Relaxed structures from a DFT study of Cr on Si's site in Si3N4 (P63/m)

They can include metastable forms and reference structures, such as a clean host or a free molecule. Learned potentials proposed many of the starting structures, and made any amorphous part.

A periodic cell (CrN96Si71, net moment 2 μB), relaxed in HSE06:
168
Lattice="0 -13.173 0 11.4082 -6.5865 0 -3.8027 6.5865 11.6245" pbc="T T T"
N 8.624 -15.349 0.729
Si 5.391 -14.691 0.728
Si 10.026 -14.328 0.728
N 5.208 -12.965 0.725
N 1.374 -11.193 0.726
N 8.973 -11.205 0.729
Si -0.216 -10.501 0.719
Si 7.392 -10.493 0.732
N -0.007 -8.788 0.723
N 4.82 -8.758 0.729
N 7.607 -8.779 0.731
Si 1.583 -8.116 0.732
Si 9.199 -8.106 0.724
Si 6.225 -7.74 0.731
N 1.374 -6.398 0.745
N 9.014 -6.382 0.722
N 5.182 -4.611 0.74
N 1.015 -2.177 0.727
N 3.799 -2.197 0.729
Si 2.417 -1.155 0.727
Si 3.59 -3.919 0.763
N 10.388 -17.59 2.167
Si 7.815 -15.848 2.18
N 6.229 -15.142 2.179
N 2.391 -13.378 2.177
N 9.994 -13.379 2.18
Si 5.181 -12.018 2.18
Si 2.211 -11.651 2.175
Si 9.814 -11.653 2.18
N 3.802 -10.977 2.177
N 6.583 -10.996 2.182
Si 4.013 -9.261 2.181
N 2.426 -8.559 2.183
N 10.033 -8.559 2.177
N 6.196 -6.791 2.184
Si 1.375 -5.437 2.19
Si 8.984 -5.435 2.175
Si 6.015 -5.065 2.19
N -0.003 -4.392 2.182
N 2.782 -4.419 2.21
N 7.606 -4.391 2.184
Si 0.21 -2.676 2.18
N 8.623 -15.349 3.633
Si 5.393 -14.695 3.633
Si 10.025 -14.328 3.632
N 5.209 -12.97 3.631
N 1.376 -11.201 3.625
N 8.978 -11.203 3.631
Si -0.212 -10.501 3.614
Si 7.392 -10.499 3.633
N -0.003 -8.784 3.627
N 4.819 -8.761 3.633
N 7.602 -8.784 3.634
Si 1.589 -8.109 3.636
Si 9.194 -8.11 3.629
Si 6.223 -7.741 3.635
N 1.403 -6.385 3.643
N 9.009 -6.386 3.624
N 5.178 -4.614 3.642
N 1.017 -2.174 3.632
N 3.801 -2.197 3.636
Si 2.421 -1.155 3.631
Si 3.591 -3.914 3.65
Si 5.181 -12.02 5.083
Si 2.213 -11.652 5.077
N 3.803 -10.977 5.08
N 6.584 -11.002 5.084
Si 4.012 -9.261 5.086
N 2.426 -8.556 5.089
N -1.413 -6.791 5.084
N 6.191 -6.792 5.088
Si 1.377 -5.432 5.092
Si 8.982 -5.437 5.076
Si -1.594 -5.065 5.083
Si 6.013 -5.067 5.092
N -0.002 -4.39 5.086
N 2.78 -4.411 5.098
N 7.604 -4.392 5.088
Si 0.21 -2.674 5.084
Si 7.815 -2.677 5.084
N -1.377 -1.974 5.082
N 6.231 -1.971 5.085
N 2.394 -0.204 5.081
N -1.021 2.166 5.054
N 8.621 -15.35 6.537
N 5.212 -12.968 6.537
N 1.379 -11.198 6.526
N 8.979 -11.194 6.533
Si -0.213 -10.506 6.502
Si 7.389 -10.501 6.536
N -0.004 -8.783 6.535
N 4.821 -8.763 6.537
N 7.598 -8.788 6.539
Si 1.588 -8.105 6.54
Si 9.189 -8.116 6.532
Si -1.386 -7.741 6.535
Si 6.223 -7.742 6.539
N 1.403 -6.379 6.546
N 8.98 -6.399 6.521
N 5.171 -4.617 6.542
Si 3.59 -3.906 6.543
N 1.017 -2.171 6.536
N 3.805 -2.192 6.538
Si 5.397 -1.519 6.538
Si 2.423 -1.153 6.535
N -1.06 2.14 7.894
Si 5.182 -12.019 7.989
N 3.805 -10.976 7.982
N 6.587 -11.002 7.99
Si 4.016 -9.262 7.99
N 2.435 -8.545 7.991
N -1.432 -6.778 7.983
N 6.189 -6.794 7.993
Si 1.382 -5.417 7.991
Si -1.595 -5.05 7.986
Si 5.999 -5.069 7.996
N -0.002 -4.382 7.991
N 2.779 -4.396 7.993
N 7.587 -4.396 7.995
Si 0.209 -2.665 7.991
Si 7.816 -2.685 7.988
N -1.379 -1.966 7.989
N 6.235 -1.967 7.993
N 2.395 -0.206 7.986
Si -2.452 1.137 7.974
Si 2.213 1.519 7.98
Si 7.392 -10.496 9.441
N 4.821 -8.765 9.445
N 7.602 -8.781 9.444
N 0.01 -8.682 9.444
Si 1.627 -8.07 9.446
Si -1.411 -7.699 9.444
Si 6.222 -7.742 9.446
N 1.435 -6.352 9.447
N -2.428 -4.607 9.442
N 5.162 -4.621 9.447
Si 3.585 -3.903 9.449
N 1.016 -2.166 9.445
N 3.802 -2.19 9.446
Si -2.214 -1.518 9.445
Si 5.394 -1.518 9.444
Si 2.422 -1.147 9.445
N -2.405 0.207 9.445
N 5.208 0.206 9.442
N 1.407 1.959 9.445
Cr -0.26 2.721 9.445
N -2.766 4.387 9.444
Si 5.182 -12.019 10.895
N 3.805 -10.976 10.906
N 6.587 -11.002 10.891
Si 4.016 -9.262 10.901
N 2.435 -8.545 10.901
N -1.432 -6.778 10.904
N 6.189 -6.794 10.899
Si 1.382 -5.417 10.904
Si -1.594 -5.051 10.898
Si 5.998 -5.069 10.899
N -0.002 -4.382 10.898
N 2.78 -4.395 10.905
N 7.587 -4.396 10.898
Si 0.209 -2.665 10.899
Si 7.815 -2.685 10.901
N -1.379 -1.966 10.9
N 6.235 -1.967 10.894
N 2.395 -0.206 10.904
Si -2.452 1.137 10.917
Si 2.213 1.519 10.91
N -1.06 2.14 10.995

A periodic cell (CrN96Si71, charge -1, net moment 3 μB), relaxed in HSE06:
168
Lattice="0 -13.173 0 11.4082 -6.5865 0 -3.8027 6.5865 11.6245" pbc="T T T"
N 8.641 -15.364 0.72
Si 5.421 -14.707 0.723
Si 10.035 -14.334 0.717
Cr 2.455 -14.22 0.726
N 5.175 -12.973 0.726
N 1.395 -11.22 0.727
N 8.983 -11.202 0.72
Si -0.188 -10.512 0.726
Si 7.395 -10.502 0.724
N 0.009 -8.788 0.723
N 7.613 -8.787 0.73
N 4.827 -8.734 0.731
Si 1.594 -8.098 0.728
Si 9.211 -8.117 0.727
Si 6.242 -7.738 0.735
N 1.401 -6.377 0.727
N 9.032 -6.386 0.726
N 5.19 -4.667 0.731
Si 3.614 -3.917 0.728
N 3.908 -2.262 0.724
N 0.954 -2.191 0.727
N 10.404 -17.588 2.183
Si 7.831 -15.854 2.176
N 6.268 -15.122 2.186
N 9.991 -13.379 2.163
Si 5.166 -12.016 2.18
Si 9.82 -11.651 2.172
Si 2.22 -11.626 2.227
N 6.585 -11.003 2.174
N 3.814 -10.944 2.183
Si 4.021 -9.24 2.181
N 10.024 -8.567 2.194
N 2.433 -8.542 2.18
N 6.222 -6.798 2.192
Si 1.383 -5.426 2.182
Si 9.001 -5.437 2.18
Si 6.026 -5.075 2.182
N -0.001 -4.396 2.196
N 2.793 -4.423 2.181
N 7.618 -4.397 2.179
Si 0.217 -2.67 2.183
N 2.42 -13.286 2.393
N 8.638 -15.362 3.629
Si 5.398 -14.69 3.627
Si 10.024 -14.322 3.614
N 5.229 -12.963 3.635
N 8.977 -11.204 3.623
Si -0.212 -10.481 3.643
Si 7.392 -10.503 3.627
N -0.004 -8.767 3.623
N 7.606 -8.788 3.644
N 4.823 -8.749 3.638
Si 1.592 -8.104 3.633
Si 9.198 -8.112 3.639
Si 6.233 -7.743 3.642
N 1.409 -6.38 3.634
N 9.02 -6.384 3.637
N 5.182 -4.617 3.63
Si 3.594 -3.905 3.628
N 1.382 -11.13 3.672
N 1.022 -2.187 3.655
N 3.809 -2.194 3.662
Si 2.421 -1.145 3.692
Si 5.184 -12.019 5.085
Si 2.207 -11.653 5.104
N 3.804 -10.978 5.091
N 6.584 -10.993 5.083
Si 4.013 -9.262 5.084
N 2.433 -8.548 5.086
N -1.419 -6.788 5.057
N 6.2 -6.79 5.09
Si 1.382 -5.431 5.085
Si 8.988 -5.432 5.087
Si -1.594 -5.064 5.075
Si 6.013 -5.065 5.083
N -0.002 -4.395 5.095
N 2.787 -4.413 5.085
N 7.605 -4.395 5.079
Si 0.213 -2.679 5.096
Si 7.816 -2.68 5.076
N -1.375 -1.973 5.095
N 6.235 -1.97 5.082
N -1.021 2.177 5.091
N 2.38 -0.204 5.156
N 8.625 -15.361 6.523
N 5.219 -12.969 6.538
N 8.978 -11.193 6.522
Si -0.21 -10.495 6.545
Si 7.394 -10.494 6.533
N 0 -8.78 6.517
N 4.824 -8.763 6.535
N 7.605 -8.777 6.544
Si 1.592 -8.106 6.537
Si 9.199 -8.106 6.544
Si -1.387 -7.744 6.499
Si 6.224 -7.74 6.54
N 1.412 -6.381 6.537
N 9.016 -6.38 6.54
N 5.176 -4.614 6.535
Si 3.589 -3.91 6.538
Si 5.395 -1.522 6.534
N 1.376 -11.193 6.559
N 1.019 -2.186 6.557
N 3.802 -2.195 6.554
Si 2.417 -1.157 6.576
N -1.425 -6.791 7.92
Si 5.186 -12.019 7.99
N 3.805 -10.979 7.993
N 6.583 -10.991 7.985
Si 4.016 -9.263 7.987
N 2.435 -8.553 7.987
N 6.189 -6.788 7.988
Si 1.38 -5.434 7.991
Si -1.598 -5.069 7.976
Si 6.013 -5.062 7.987
N -0.002 -4.395 7.996
N 2.782 -4.411 7.99
N 7.604 -4.394 7.979
Si 0.208 -2.68 8.004
Si 7.819 -2.677 7.983
N -1.371 -1.962 7.996
N 6.23 -1.975 7.984
N 2.396 -0.203 8.019
Si -2.42 1.157 7.993
Si 2.211 1.522 8.006
N -1.015 2.174 7.997
Si 7.392 -10.48 9.434
N 0.008 -8.78 9.411
N 4.836 -8.772 9.435
N 7.601 -8.765 9.445
Si 1.596 -8.104 9.444
Si -1.381 -7.732 9.384
Si 6.222 -7.733 9.441
N 1.426 -6.377 9.44
N 5.175 -4.62 9.44
N -2.423 -4.545 9.408
Si 3.589 -3.918 9.445
N 3.802 -2.203 9.444
Si -2.211 -1.516 9.447
Si 5.395 -1.526 9.439
N -2.395 0.207 9.444
N 5.219 0.202 9.44
N -2.78 4.4 9.424
N 1.02 -2.166 9.451
Si 2.429 -1.158 9.459
N 1.381 1.973 9.459
Si -0.208 2.682 9.453
N -1.381 -6.7 10.684
Si 5.198 -12.023 10.896
N 3.816 -10.983 10.895
N 6.601 -11 10.893
Si 4.029 -9.266 10.89
N 2.467 -8.535 10.885
N 6.189 -6.792 10.894
Si 1.363 -5.43 10.895
Si 6.018 -5.064 10.892
Si -1.583 -5.04 10.853
N 0.01 -4.358 10.9
N 2.783 -4.418 10.899
N 7.604 -4.396 10.879
Si 0.218 -2.655 10.906
Si 7.822 -2.67 10.896
N -1.371 -1.955 10.901
N 6.221 -1.98 10.885
N 2.419 -0.211 10.904
Si -2.42 1.161 10.897
Si 2.223 1.512 10.905
N -1.009 2.163 10.9
